Relaxed crystal structures

Th2SiO6 (C2), relaxed in r2SCAN+rVV10:
{"group": "C2", "cell": {"a": 15.137, "b": 4.007, "c": 4.005, "beta": 96.16}, "sites": [["Th", "4c", 0.1586, 0.7, 0.7195], ["Si", "2a", 0, 0.0491, 0], ["O", "4c", 0.068, 0.2333, 0.7744], ["O", "4c", 0.0707, 0.7973, 0.216], ["O", "4c", 0.2491, 0.1898, 0.745]]}

Rb2Th2O5 (C2/m), relaxed in PBE:
{"group": "C2/m", "cell": {"a": 14.566, "b": 3.69, "c": 9.362, "beta": 129.36}, "sites": [["Rb", "4i", 0.5892, 0, 0.3643], ["Th", "4i", 0.1901, 0, 0.1035], ["O", "2a", 0, 0, 0], ["O", "4i", 0.7538, 0, 0.2982], ["O", "4i", 0.3476, 0, 0.088]]}

ThSnO3 (P4/nmm), relaxed in r2SCAN+rVV10:
{"group": "P4/nmm", "origin": 2, "cell": {"a": 3.925, "c": 10.274}, "sites": [["Th", "2c", 0.25, 0.25, 0.1366], ["Sn", "2c", 0.25, 0.25, 0.6203], ["O", "2a", 0.75, 0.25, 0], ["O", "4f", 0.75, 0.25, 0.2731]]}

BeThO3 (P21/m), relaxed in r2SCAN+rVV10:
{"group": "P2_1/m", "cell": {"a": 4.002, "b": 5.207, "c": 6.255, "beta": 109.92}, "sites": [["Th", "2e", 0.3443, 0.25, 0.7107], ["Be", "2e", 0.2118, 0.25, 0.2177], ["O", "2e", 0.4739, 0.25, 0.0906], ["O", "4f", 0.1665, 0.0011, 0.335]]}

BeThO3 (P21), relaxed in r2SCAN+rVV10:
{"group": "P2_1", "cell": {"a": 3.961, "b": 5.235, "c": 6.302, "beta": 107.94}, "sites": [["Th", "2a", 0.3399, 0.25, 0.7163], ["Be", "2a", 0.2225, 0.2732, 0.2191], ["O", "2a", 0.4771, 0.3391, 0.0874], ["O", "2a", 0.1633, 0.0032, 0.2908], ["O", "2a", 0.1811, 0.4982, 0.369]]}
